Relaxed structures: MnW on amorphous Al2O3

The learned potential PET-MAD made the oxide and the electrode by melting and quenching. DFT then relaxed the atoms toward forces of 0.1 eV/Å.

A periodic stack of oxide and electrode (Al58Mn44O87W43), relaxed in r2SCAN:
232
Lattice="10.5 0 0 0 10.5 0 0 0 27.5859" pbc="T T T"
O 8.926 2.122 0.087
O 0.798 6.438 0.148
Al 1.637 2.802 0.248
O 6.396 6.441 0.254
O 8.832 8.082 0.346
Al 8.308 9.833 0.305
Al 4.741 1.083 0.402
O 3.398 2.278 0.443
O 9.026 5.547 0.458
O 0.275 3.757 0.928
Al 5.09 5.486 0.987
O 1.083 1.129 1.16
Al 7.42 7.466 1.211
O 2.166 8.702 1.206
O 6.802 9.061 1.331
O 3.467 5.992 1.375
Al 10.49 5.385 1.563
O 8.449 0.265 1.841
O 5.704 1.099 1.899
Al 8.978 1.948 1.853
O 7.708 3.11 2.373
O 5.737 4.742 2.409
Al 6.785 10.233 2.635
O 1.112 6.017 2.795
O 7.356 6.697 2.786
Al 2.122 9.109 2.818
Al 7.661 4.856 2.93
Al 1.036 0.94 2.954
Al 2.811 6.221 2.982
O 10.197 2.136 3.124
Al 6.281 2.276 3.098
O 9.413 5.177 3.148
O 2.733 0.198 3.297
O 0.458 9.709 3.312
O 2.845 7.805 3.78
O 6.018 9.06 3.94
O 7.112 0.953 3.985
Al 5.173 4.705 4.117
O 3.347 4.941 4.068
O 5.071 2.906 4.22
Al 0.089 5.915 4.265
Al 6.702 7.408 4.267
O 7.06 4.489 4.565
O 1.404 1.694 4.794
Al 0.047 2.79 4.755
O 5.383 6.351 4.893
Al 0.105 9.211 4.97
Al 2.604 0.479 5.075
O 0.765 4.443 5.114
O 0.472 7.438 5.112
O 7.941 7.561 5.43
Al 5.316 9.705 5.489
O 4.28 0.652 5.569
Al 7.853 0.951 5.608
O 9.024 2.474 5.588
Al 2.462 7.913 5.563
O 9.216 10.07 5.64
Al 2.502 4.669 5.687
O 1.741 9.551 5.702
Al 4.908 2.284 5.919
Al 7.686 3.62 5.93
O 4.215 8.466 6.094
O 6.637 2.245 6.278
O 2.915 6.318 6.276
O 3.603 3.442 6.358
O 6.792 10.083 6.38
Al 4.668 6.798 6.489
Al 8.123 8.891 6.466
O 8.066 4.664 7.235
O 5.763 6.448 7.771
O 8.377 8.804 8.158
W 3.209 3.149 8.409
W 9.565 3.809 8.486
Al 6.779 5.096 8.468
W 6.562 9.527 9.272
W 1.363 1.567 9.448
W 1.38 4.741 9.362
W 4.247 0.738 9.521
Mn 5.545 7.229 9.629
W 9.449 8.351 9.738
W 9.232 0.931 9.879
W 5.359 3.113 9.932
Mn 7.883 3.252 10.118
W 3.829 5.479 10.216
W 9.276 5.743 10.237
Mn 6.926 0.885 10.526
Mn 10.316 3.093 10.542
Mn 1.21 6.999 10.517
W 3.422 8.194 10.532
Mn 0.812 9.499 10.753
Mn 2.73 0.075 11.142
W 6.678 5.473 11.051
W 2.733 2.952 11.207
Mn 5.395 9.415 11.246
W 7.537 8.15 11.547
Mn 9.212 9.984 11.789
Mn 0.611 4.589 11.938
W 4.833 1.317 12.109
Mn 8.606 1.9 12.073
Mn 6.552 2.974 12.146
W 0.583 1.415 12.24
Mn 4.472 4.28 12.189
W 10.188 7.229 12.351
W 8.729 4.352 12.523
W 5.006 6.943 12.513
W 2.404 6.077 12.704
Mn 2.216 8.456 12.661
Mn 6.982 0.284 12.978
Mn 3.972 9.564 13.133
Mn 2.779 1.024 13.438
Mn 7.899 6.511 13.437
Mn 0.558 9.796 13.361
Mn 6.403 4.761 13.622
W 2.144 3.531 13.766
Mn 10.069 2.974 13.907
Mn 9.172 0.721 14.031
W 8.708 8.841 14.09
W 6.131 8.856 14.08
Mn 0.121 5.477 14.2
W 4.703 2.83 14.298
W 7.317 2.369 14.479
Mn 4.251 5.293 14.479
Mn 0.907 7.787 14.549
Mn 0.884 1.286 14.83
W 3.625 7.644 14.851
Mn 4.766 0.407 14.997
W 8.566 4.563 15.359
Mn 2.079 5.783 15.377
W 6.354 6.619 15.377
W 2.38 9.854 15.492
Mn 9.358 7.037 15.654
Mn 2.861 1.823 15.793
W 7.359 0.217 16.016
Mn 6.009 4.283 16.042
Mn 9.36 1.956 16.052
W 0.893 3.617 16.106
W 10.213 9.731 16.102
Mn 3.538 4.012 16.286
Mn 1.241 7.598 16.73
W 5.132 9.071 16.793
Mn 4.321 6.209 16.898
W 5.237 1.834 16.975
W 7.789 8.32 17.002
Mn 10.474 5.666 17.149
Mn 0.892 1.377 17.34
Mn 7.606 2.809 17.429
Mn 3.375 0.313 17.574
W 7.833 5.554 17.606
Mn 3.071 8.127 17.57
Mn 5.276 4.179 17.936
W 2.198 5.413 18.043
W 2.677 2.679 18.139
W 9.762 3.399 18.091
W 8.838 0.42 18.176
Mn 5.856 7.085 18.178
W 1.245 9.783 18.243
W 9.88 7.822 18.319
Mn 6.923 9.646 18.807
Mn 6.636 1.472 18.897
Al 6.488 5.329 19.906
O 2.297 6.134 19.94
O 5.466 6.861 20.095
O 9.878 7.424 20.33
O 6.195 1.859 20.725
O 5.101 4.517 20.813
Al 3.834 5.869 20.851
Al 0.863 6.615 20.894
O 7.235 8.703 20.88
O 7.848 5.632 21.038
Al 6.865 0.145 21.168
Al 8.356 7.389 21.227
Al 5.576 8.024 21.539
Al 5.308 3.007 21.696
O 0.217 5.104 21.722
O 5.258 9.801 21.828
O 3.981 7.312 21.902
Al 9.024 4.981 22.174
O 2.887 5.105 22.284
O 1.292 7.505 22.342
O 4.054 1.946 22.4
O 7.862 0.672 22.452
Al 4.319 0.21 22.939
O 8.862 3.498 22.925
O 9.03 6.878 22.903
O 6.461 7.064 22.874
Al 1.372 4.709 23.031
Al 2.849 6.824 23.194
O 5.794 3.711 23.316
Al 8.402 1.931 23.446
Al 5.787 5.511 23.629
O 2.66 0.423 23.683
Al 2.845 2.201 23.687
O 1.345 3.072 23.691
Al 0.111 7.292 23.833
O 1.347 6.024 24.242
O 3.188 8.366 24.229
O 4.274 6.065 24.323
Al 7.716 7.4 24.336
O 0.343 9.07 24.253
O 5.374 0.472 24.356
O 9.782 1.223 24.415
O 8.004 9.238 24.509
Al 1.993 9.572 24.573
Al 5.585 2.275 24.673
O 7.335 2.128 24.867
O 6.986 5.801 24.943
Al 9.517 10.029 24.949
Al 0.209 2.626 25.03
O 3.869 2.803 24.966
O 9.396 7.122 25.323
Al 4.373 7.529 25.256
Al 6.489 9.89 25.289
O 5.924 8.248 25.387
O 9.988 3.991 25.709
O 1.158 1.886 26.331
O 1.954 9.8 26.319
Al 6.641 5.24 26.537
O 7.238 0.184 26.705
Al 7.385 2.047 26.663
O 5.525 2.13 26.687
Al 3.949 3.337 26.665
O 3.398 7.347 26.713
O 9.785 10.128 26.736
O 7.501 3.84 26.921
O 2.432 4.283 26.982
O 4.977 4.728 26.977
Al 9.75 6.884 27.008
Al 0.814 0.349 27.181
Al 9.277 3.879 27.261
Al 2.449 5.994 27.396
Al 3.102 8.982 27.418
O 4.439 10.02 27.406

A periodic stack of oxide and electrode (Al58Mn44O87W43), relaxed in r2SCAN:
232
Lattice="10.5 0 0 0 10.5 0 0 0 27.1122" pbc="T T T"
O 7.142 2.817 0.228
O 2.291 1.867 0.29
Al 8.366 1.555 0.504
O 6.832 7.838 0.673
O 2.125 9.889 0.905
Al 2.121 8.126 1.021
O 0.295 3.375 1.237
Al 7.005 4.406 1.245
O 4.097 8.183 1.21
O 5.151 3.879 1.269
Al 0.191 10.065 1.268
Al 1.451 4.814 1.429
O 9.136 0.635 1.819
Al 2.441 0.93 1.753
O 2.24 6.542 1.822
O 0.402 8.369 1.876
O 10.402 5.52 2.176
Al 7.175 7.385 2.409
O 7.98 3.657 2.516
O 6.697 5.716 2.476
O 0.966 0.657 2.634
Al 9.716 3.932 2.554
Al 4.196 3.439 2.711
O 2.662 4.315 2.774
O 3.766 1.637 2.86
Al 4.403 8.226 2.935
Al 10.43 7.071 2.989
O 8.692 7.459 3.296
O 6.109 8.516 3.274
Al 9.95 1.104 3.4
Al 2.593 5.957 3.44
O 3.6 9.515 3.84
O 10.077 2.826 3.885
O 4.061 6.766 3.948
O 5.203 3.862 4.135
Al 7.113 4.541 4.066
Al 4.185 0.679 4.324
O 1.181 6.555 4.268
O 9.353 10.472 4.508
O 8.87 5.153 4.572
O 5.973 0.509 4.748
Al 6.305 9.255 4.914
O 6.659 6.085 5.13
Al 8.321 6.837 5.052
O 7.638 3.168 5.264
O 2.692 3.171 5.431
Al 9.478 3.648 5.414
Al 5.038 6.609 5.513
O 7.695 8.568 5.619
Al 4.276 3.744 5.731
Al 3.286 9.084 5.679
Al 9.348 9.243 5.686
O 9.833 7.499 5.756
O 4.973 8.379 5.824
Al 6.717 1.819 5.864
O 3.574 0.304 5.953
Al 0.878 6.685 6.106
O 0.411 4.743 6.285
O 1.972 8.162 6.255
O 5.137 2.384 6.496
O 10.248 2.364 6.487
O 4.194 5.384 6.451
Al 1.442 3.053 6.65
O 10.167 9.988 7.015
O 7.754 1.091 7.087
Al 9.586 1.096 7.541
Al 4.019 1.221 7.492
O 2.249 1.711 7.665
Mn 0.704 4.896 8.227
Mn 0.751 9.054 8.278
W 3.281 5.613 8.47
Mn 5.699 8.899 8.68
W 7.184 0.764 9.031
Mn 1.256 6.798 9.031
Mn 2.509 3.058 9.099
W 3.276 8.481 9.181
W 1.859 0.446 9.358
Mn 5.312 2.712 9.574
Mn 9.73 5.322 9.633
Mn 9.42 7.921 9.62
W 5.449 6.617 9.664
W 4.788 0.323 9.978
Mn 7.412 8.932 10.033
W 9.498 0.115 10.077
W 0.117 2.472 10.309
Mn 4.039 4.456 10.299
Mn 0.972 8.704 10.511
Mn 6.718 4.521 10.614
Mn 1.444 4.605 10.582
Mn 7.699 2.358 10.813
W 7.862 6.579 11.064
Mn 0.079 6.722 11.233
W 2.883 6.776 11.209
Mn 5.301 8.367 11.189
W 2.792 2.061 11.352
Mn 3.064 9.609 11.426
W 9.367 4.234 11.758
W 6.993 0.016 11.876
W 5.33 2.808 11.943
W 0.941 0.214 11.965
Mn 5.092 5.941 12.207
W 9.392 8.884 12.306
Mn 4.707 0.375 12.613
Mn 3.238 4.288 12.563
W 9.185 1.404 12.68
W 1.051 5.317 13.022
W 6.979 4.739 13.114
W 6.903 7.921 13.081
Mn 4.17 8.265 13.06
W 1.439 8.136 13.217
W 0.945 2.571 13.41
W 9.263 6.556 13.696
Mn 3.306 6.156 13.822
W 6.829 1.782 13.85
Mn 3.474 2.425 13.981
W 2.829 10.473 13.993
Mn 0.161 -0.001 14.34
Mn 8.258 10.019 14.325
W 9.252 4.083 14.573
Mn 4.914 4.284 14.647
Mn 5.375 6.8 14.613
W 5.609 9.548 14.712
Mn 2.277 4.178 14.961
Mn 9.997 8.457 15.053
Mn 3.362 8.143 15.321
Mn 4.823 1.548 15.38
W 1.198 6.534 15.468
W 9.282 1.762 15.579
W 7.194 5.627 15.618
Mn 6.873 3.061 15.773
W 1.65 1.339 15.974
Mn 1.524 9.264 15.97
Mn 3.643 5.821 16.059
W 7.844 8.13 16.098
Mn 7.022 0.413 16.168
Mn 0.449 3.765 16.273
W 3.478 3.223 16.77
Mn 9.645 6.071 16.761
W 4.047 10.213 16.792
W 9.639 10.156 17.002
W 5.199 7.47 17.058
Mn 5.511 4.58 17.239
W 8.438 3.827 17.461
Mn 0.106 7.873 17.469
Mn 1.8 5.199 17.643
W 2.617 7.647 17.687
W 5.636 2.121 17.831
W 0.102 2.063 17.95
Mn 1.642 10.304 17.948
Mn 7.89 1.466 17.998
W 6.655 9.541 18.008
W 7.273 6.148 18.173
Mn 8.657 8.06 18.507
Mn 10.331 4.715 18.58
W 3.96 5.377 18.697
Al 4.04 0.251 19.379
O 4.855 1.934 19.8
O 2.357 0.051 19.911
O 7.776 9.222 19.933
O 7.766 1.534 19.98
Al 9.027 2.912 20.348
O 10.236 1.505 20.443
O 10.217 4.291 20.484
O 4.508 4.718 20.644
Al 8.861 0.058 20.654
Al 7.497 7.507 20.765
O 5.079 10.222 20.802
Al 1.414 1.083 20.924
O 2.332 2.662 20.854
Al 6.276 1.101 20.977
Al 4.134 3.006 21.198
O 5.626 7.499 21.151
Al 1.259 4.055 21.284
O 7.297 5.607 21.502
Al 5.562 5.785 21.574
O 10.05 9.623 21.554
O 2.089 5.429 21.884
Al 4.829 8.879 21.861
O 7.644 0.424 22.055
O 5.634 2.317 22.095
O 8.426 3.113 22.17
O 8.079 7.888 22.478
O 1.474 0.648 22.689
Al 8.284 4.814 22.716
O 3.336 8.971 22.845
O 0.712 3.389 22.906
O 3.749 3.427 22.998
Al 9.503 8.86 22.965
Al 3.256 5.099 23.096
Al 8.017 1.679 23.22
O 4.907 5.822 23.261
O 5.699 9.202 23.375
Al 1.825 9.601 23.487
O 9.667 5.532 23.58
Al 0.679 1.856 23.718
Al 5.108 2.523 23.826
Al 7.144 8.413 23.902
O 0.482 8.542 23.976
O 9.549 1.214 24.055
Al 0.653 4.729 24.05
O 7.417 4.822 24.309
Al 4.236 9.709 24.342
O 4.298 1.02 24.399
O 6.714 1.693 24.449
O 2.217 5.492 24.481
O 8.528 9.367 24.455
Al 5.776 5.532 24.86
O 1.627 2.115 25.141
O 2.575 9.968 25.087
O 6.746 7.2 25.15
O 5.159 3.828 25.303
Al 8.91 5.135 25.358
Al 9.202 0.201 25.596
O 10.356 4.124 25.563
Al 0.265 8.103 25.737
Al 6.06 0.571 25.778
Al 2.988 1.145 25.854
O 9.432 6.915 25.917
O 5.226 9.414 25.86
Al 2.741 5.955 26.109
O 4.495 6.466 26.079
O 7.634 0.301 26.543
O 1.762 7.45 26.47
O 9.822 1.643 26.604
Al 7.817 7.064 26.574
O 10.237 9.562 26.6
O 4.78 1.403 26.742
Al 0.768 2.823 26.676
Al 5.409 3.01 26.87
O 7.734 5.33 26.92
Al 5.168 7.97 26.911
O 2.15 4.59 26.978

A periodic stack of oxide and electrode (Al58Mn44O87W43), relaxed in r2SCAN:
232
Lattice="10.5 0 0 0 10.5 0 0 0 27.3831" pbc="T T T"
O 8.613 8.103 0.126
O 0.795 0.651 0.186
O 6.16 0.062 0.312
O 8.446 1.803 0.312
Al 6.843 8.82 0.416
O 5.97 7.285 0.465
Al 6.735 5.734 0.631
Al 9.638 6.864 0.833
Al 9.957 1.363 1.055
Al 2.256 1.278 1.276
Al 3.717 5.986 1.252
O 5.232 4.899 1.359
Al 2.003 8.52 1.481
Al 7.264 0.818 1.643
O 8.27 5.964 1.704
O 0.607 7.308 1.805
O 3.39 2.514 2.041
O 6.291 2.174 2.146
O 2.442 5.106 2.132
O 7.187 9.474 2.124
O 3.419 7.609 2.151
O 2.294 10.187 2.232
O 0.714 1.999 2.273
Al 5.05 3.313 2.339
O 8.985 0.776 2.43
Al 1.201 5.963 3.147
Al 2.662 3.463 3.344
Al 8.237 5.863 3.464
Al 10.104 1.337 3.618
Al 7.011 9.082 3.814
O 4.341 4.004 3.867
O 9.955 5.561 3.899
Al 2.229 0.197 3.95
Al 3.635 7.885 3.953
O 1.52 4.433 4.226
O 1.835 7.251 4.249
O 7.925 7.476 4.151
O 5.398 8.437 4.207
O 0.498 0.013 4.412
O 7.302 4.753 4.401
O 2.558 1.858 4.457
O 9.69 2.573 4.752
O 3.2 9.528 4.798
O 7.337 10.491 4.824
Al 10.479 4.141 4.91
O 4.192 6.566 5.16
Al 4.345 4.828 5.433
O 5.133 1.914 5.73
Al 1.1 7.425 5.834
Al 5.377 7.744 5.845
O 9.918 8.09 5.782
Al 8.408 7.22 5.872
Al 6.629 1.122 5.964
Al 3.469 2.124 6.001
Al 0.01 9.768 5.964
Al 7.253 4.389 6.105
O 3.104 3.868 6.312
O 7.689 2.653 6.524
O 6.991 8.04 6.503
O 0.271 3.683 6.635
O 1.494 8.983 6.597
Al 3.11 9.654 6.634
Al 9.495 2.31 6.666
O 5.645 4.958 6.683
O 8.464 5.628 6.69
O 9.726 0.555 6.773
O 1.276 6.172 6.989
O 2.845 0.846 7.129
O 4.388 8.542 7.065
Al 1.753 4.478 7.405
O 6.41 0.146 7.465
Al 7.213 9.103 7.955
Mn 10.007 0.327 8.736
W 5.155 5.311 8.708
Mn 7.877 3.053 8.81
Mn 0.77 6.888 8.759
Mn 4.712 7.749 8.791
W 8.773 5.402 8.875
W 2.068 1.097 9.116
W 0.058 2.937 9.2
W 5.849 0.679 9.354
Mn 5.544 3.083 9.391
Mn 9.291 8.037 9.378
W 2.955 3.972 9.739
Mn 8.331 10.222 9.905
W 2.9 6.623 9.951
W 6.887 7.456 10.018
W 1.073 9.226 9.982
Mn 0.46 5.226 10.139
Mn 6.943 4.872 10.326
W 4.114 9.351 10.424
Mn 3.84 1.746 10.519
W 7.367 2.077 11.034
Mn 9.152 3.74 10.965
W 10.055 0.969 11.137
Mn 8.838 6.289 11.265
Mn 6.466 9.638 11.289
Mn 0.496 7.139 11.392
Mn 8.99 8.681 11.469
W 1.258 2.909 11.613
W 5.029 3.833 11.617
W 5.107 6.63 11.779
W 2.372 0.316 11.9
Mn 5.19 0.934 12.187
W 2.638 8.091 12.203
W 2.61 5.161 12.344
Mn 0.27 9.276 12.466
Mn 10.296 5.071 12.582
Mn 7.159 7.889 12.668
W 7.455 4.978 12.924
W 7.986 0.036 13.084
W 9.081 2.748 13.236
W 4.9 9.33 13.343
Mn 6.25 2.412 13.372
W 3.445 2.383 13.505
Mn 8.93 6.987 13.691
W 0.763 1.002 13.845
Mn 5.061 4.668 13.929
W 0.84 6.916 13.982
Mn 2.343 9.494 14.234
W 1.007 3.742 14.255
W 3.527 6.849 14.437
Mn 5.888 6.89 14.37
W 9.832 9.384 14.702
W 6.137 0.722 15.193
Mn 2.985 4.582 15.242
W 9.525 4.896 15.203
W 7.258 8.707 15.281
W 7.104 3.364 15.427
W 9.546 1.819 15.671
Mn 4.67 2.767 15.653
Mn 4.551 8.748 15.771
Mn 3.65 0.248 15.893
Mn 1.914 8.189 15.919
W 7.462 6.02 15.994
W 2.05 2.163 16.097
Mn 9.778 7.519 16.13
Mn 5.014 5.226 16.175
Mn 1.294 5.784 16.284
W 0.923 10.195 16.704
Mn 8.735 9.966 17.063
Mn 0.356 3.657 17.213
Mn 3.185 6.919 17.349
W 5.658 7.362 17.407
Mn 7.615 1.636 17.53
Mn 8.664 3.711 17.47
W 6.226 10.047 17.498
Mn 4.696 1.707 17.569
W 3.282 3.986 17.719
W 6.091 3.981 17.832
Mn 9.454 5.792 17.79
Mn 8.108 8.007 17.859
W 3.19 9.395 17.984
W 0.631 7.774 18.144
Mn 2.442 1.274 18.164
W 10.135 1.376 18.182
Mn 1.422 5.489 18.323
Mn 7.45 6.058 18.7
Mn 4.31 5.746 18.816
Al 8.527 9.781 19.772
O 10.02 0.301 19.997
Al 8.082 2.12 20.008
O 0.414 8.371 20.083
O 2.884 9.464 20.172
Al 1.121 10.04 20.513
O 1.642 1.584 20.563
O 6.94 3.372 20.645
O 7.125 5.983 20.552
O 3.764 6.308 20.573
O 7.513 0.482 20.733
O 4.985 1.19 20.897
Al 3.794 8.105 20.898
O 5.528 8.714 20.89
O 9.347 3.109 20.952
Al 3.291 1.626 21.132
O 3.833 3.37 21.099
Al 9.896 7.509 21.216
O 8.379 8.449 21.181
Al 6.823 7.539 21.285
Al 0.529 2.824 21.401
Al 5.504 2.845 21.371
Al 8.151 4.621 21.358
O 9.553 5.785 21.446
Al 6.006 10.365 21.427
Al 3.119 4.921 21.501
O 1.39 4.472 21.728
O 1.131 9.877 22.308
O 0.535 7.303 22.614
O 3.356 7.9 22.624
Al 0.295 5.557 22.687
O 3.184 1.13 22.846
O 6.221 7.236 22.967
O 0.547 2.228 23.075
O 5.583 2.753 23.119
O 7.721 4.744 23.054
O 3.829 5.214 23.099
O 5.761 10.348 23.172
Al 1.744 8.367 23.378
Al 1.576 0.651 23.505
Al 4.513 6.831 23.656
Al 4.682 1.327 23.842
Al 7.092 6.027 23.98
Al 4.835 4.06 24.117
O 0.07 4.907 24.293
O 2.021 9.657 24.608
Al 0.288 3.06 24.7
O 5.58 5.522 24.748
Al 5.649 9.408 24.729
O 3.853 2.792 24.817
O 1.943 6.986 24.855
O 8.44 6.687 24.956
O 4.478 8.057 25.018
O 1.277 1.436 25.197
O 4.773 0.323 25.318
O 9.224 3.29 25.541
O 10.04 9.354 25.528
Al 9.181 5.155 25.655
Al 8.671 8.353 25.733
O 7.038 9.007 25.701
Al 2.603 2.417 25.927
O 1.591 3.85 25.952
Al 1.495 5.648 26.016
Al 3.013 7.832 25.999
Al 1.016 10.085 26.079
O 6.147 2.529 26.272
Al 7.772 2.979 26.573
Al 5.175 1.19 26.792
O 7.704 4.79 26.81
O 10.368 5.914 26.831
O 2.959 6.293 27.024
O 2.117 8.891 27.126
O 3.362 1.471 27.197

A periodic stack of oxide and electrode (Al58Mn44O87W43), relaxed in r2SCAN:
232
Lattice="10.5 0 0 0 10.5 0 0 0 27.4696" pbc="T T T"
O 8.453 0.229 0.098
Al 5.123 5.1 0.402
Al 7.837 7.043 0.51
O 8.396 2.641 0.626
O 5.6 3.322 0.578
O 6.082 6.499 0.681
O 3.401 5.293 0.945
O 4.793 0.676 0.978
O 3.902 8.444 1.046
Al 3.137 10.14 1.225
O 0.898 6.339 1.295
Al 2.301 7.573 1.268
Al 0.948 2.076 1.358
O 7.16 8.558 1.441
Al 8.679 0.846 1.71
Al 7.077 3.104 1.652
Al 5.497 8.008 1.828
O 2.365 1.101 1.908
O 1.776 3.49 1.86
O 1.617 9.121 1.975
O 8.624 6.735 2.197
O 7.137 1.443 2.473
O 10.121 1.682 2.459
Al 2.326 5.092 2.485
O 9.274 9.779 2.456
Al 5.549 0.697 2.597
O 6.915 4.427 2.7
Al 10.268 6.288 2.686
Al 8.264 8.392 2.824
O 2.779 6.864 2.978
O 5.355 9.524 2.986
Al 2.928 2.451 3.065
Al 0.326 9.298 3.2
O 5.745 7.137 3.396
O 3.497 4.136 3.488
O 4.513 1.701 3.594
O 0.739 5.15 3.619
Al 6.675 5.722 3.807
O 10.183 7.721 3.802
Al 0.059 1.567 4.156
O 1.729 2.054 4.327
O 7.755 8.418 4.558
Al 5.975 8.915 4.554
O 0.158 10.342 4.614
Al 3.181 7.302 4.65
O 8.059 5.77 5.014
Al 4.059 4.464 5.129
O 6.234 0.193 5.175
O 9.211 2.077 5.172
O 5.709 5.036 5.222
Al 1.133 5.111 5.345
Al 4.918 1.592 5.389
Al 9.128 7.277 5.354
O 4.478 8.384 5.4
O 2.85 5.734 5.465
O 2.021 8.32 5.597
Al 7.624 1.253 5.668
O 6.511 2.605 5.708
Al 7.198 4.285 5.911
O 3.471 0.587 5.961
O 3.803 2.967 5.961
Al 2.229 2.042 6.09
O 0.061 6.28 6.081
O 1.041 3.607 6.203
Al 3.304 9.4 6.324
Al 10.148 10.327 6.369
O 9.895 8.579 6.591
O 0.694 1.217 6.773
Al 10.072 2.784 6.84
O 8.518 0.375 6.912
Al 0.957 7.622 6.926
O 8.541 3.841 6.958
O 2.662 9.335 7.935
Mn 9.756 8.323 8.777
W 7.935 10.49 8.858
W 8.627 3.828 8.969
W 0.215 5.845 8.973
W 6.808 8.294 9.268
W 2.208 7.831 9.419
W 2.764 0.113 9.527
W 0.857 2.974 9.456
Mn 5.55 0.478 9.566
Mn 5.23 3.927 9.679
W 4.808 6.401 9.69
Mn 6.965 2.437 9.929
Mn 3.321 2.479 9.912
Mn 8.507 6.365 9.864
Mn 0.32 9.69 10.039
W 2.46 5.146 10.404
W 9.174 1.455 10.617
W 4.461 8.837 10.66
Mn 0.426 7.074 10.931
Mn 1.154 1.191 11.047
W 8.891 8.753 11.101
W 10.076 4.455 11.185
W 7.154 4.718 11.253
Mn 6.712 7.424 11.388
W 6.733 10.493 11.504
W 5.14 2.53 11.651
Mn 3.728 0.532 11.814
Mn 4.998 5.722 11.919
Mn 2.975 7.014 11.87
W 2.261 3.07 12.054
W 1.875 9.259 12.151
Mn 8.864 6.565 12.299
Mn 7.785 2.386 12.424
W 9.906 10.469 13.01
W 10.162 2.746 13.204
W 0.868 5.62 13.193
W 5.053 8.355 13.248
Mn 3.417 4.811 13.292
Mn 10.439 8.075 13.348
Mn 5.878 0.792 13.534
Mn 1.741 1.09 13.495
Mn 8.544 4.587 13.526
Mn 6.759 6.264 13.501
W 7.68 8.786 13.546
Mn 3.873 2.321 13.847
W 6.013 3.813 13.789
Mn 2.44 7.561 13.976
Mn 7.961 0.955 14.34
W 3.733 10.352 14.415
Mn 1.777 3.387 14.601
Mn 4.695 6.138 14.561
W 8.901 6.6 14.875
W 1.39 9.571 15.161
Mn 8.216 2.982 15.33
W 10.428 1.461 15.428
W 10.316 4.397 15.628
W 2.323 5.718 15.682
Mn 0.507 7.198 15.748
Mn 4.014 8.085 15.66
W 9.23 9.349 15.712
W 6.171 9.834 15.717
Mn 2.613 1.568 15.857
W 5.729 1.879 15.89
W 4.024 3.833 15.88
W 6.574 7.301 15.947
Mn 6.496 4.779 15.95
Mn 8.252 0.868 16.89
Mn 1.668 3.247 17.08
Mn 4.485 6.182 17.199
W 3.608 10.253 17.219
W 8.405 5.287 17.339
Mn 0.799 0.527 17.385
Mn 9.82 2.827 17.509
Mn 7.631 2.914 17.533
Mn 8.92 7.675 17.509
W 2.554 7.574 17.608
Mn 0.384 8.621 17.715
Mn 7.349 9.174 17.808
Mn 5.167 8.52 17.868
Mn 4.072 2.259 18.024
W 0.572 5.698 18.008
W 5.972 0.831 18.22
W 5.685 4.074 18.197
Mn 6.529 6.531 18.238
W 2.959 4.669 18.383
Mn 2.311 1.278 18.636
W 9.468 10.271 18.664
O 10.077 6.001 19.797
Al 10.257 7.793 20.093
O 2.51 0.852 20.444
O 10.205 0.479 20.496
Al 3.839 2.071 20.864
O 1.305 8.392 20.919
Al 1.259 10.173 20.906
Al 9.375 4.921 20.976
O 7.642 4.753 21.055
O 10.395 3.443 21.198
O 9.038 8.315 21.211
O 5.226 3.209 21.309
Al 9.601 1.853 21.407
O 7.925 2.067 21.594
O 2.835 3.465 21.571
O 6.418 7.429 21.68
O 1.185 5.901 21.839
Al 6.846 3.395 21.994
Al 1.328 4.16 21.992
O 3.768 6.077 22.125
Al 2.267 7.306 22.051
O 3.692 8.549 22.186
Al 7.701 8.643 22.245
Al 4.267 4.39 22.265
Al 7.49 6.097 22.428
O 9.254 5.688 22.607
Al 4.926 7.329 22.598
O 4.166 1.107 22.724
O 1.615 10.425 22.672
O 7.217 10.132 22.882
O 6.191 4.97 23.005
Al 3.342 10.072 22.964
O 9.727 1.27 23.105
Al 7.888 1.113 23.433
Al 0.26 6.09 23.519
O 6.657 2.423 23.647
O 0.924 4.354 23.69
O 7.785 7.51 23.679
O 1.462 7.495 23.769
Al 0.599 0.617 23.917
Al 4.97 2.108 23.981
O 4.305 3.765 23.966
O 5.202 6.964 24.359
O 3.355 9.421 24.633
Al 5.401 5.139 24.698
O 1.321 1.983 24.84
Al 6.793 7.499 25.136
Al 0.564 3.575 25.174
O 10.086 6.057 25.184
Al 1.791 8.535 25.203
O 8.245 0.758 25.253
O 0.844 10.064 25.317
O 7.018 5.557 25.523
O 4.895 1.3 25.619
O 9.336 3.402 25.638
Al 8.696 5.107 25.817
O 6.011 9.275 25.813
Al 4.444 10.05 25.855
O 4.445 4.887 26.234
Al 1.709 1.011 26.293
Al 7.69 9.824 26.29
O 8 8.04 26.424
O 1.267 4.623 26.473
Al 8.975 1.806 26.624
O 1.627 7.571 26.728
Al 0.384 6.205 26.887
O 2.945 10.365 26.917
O 2.968 2.542 26.973
Al 2.887 4.31 26.974
O 0.322 1.605 27.253
Al 4.619 2.003 27.274
O 9.106 5.82 27.394
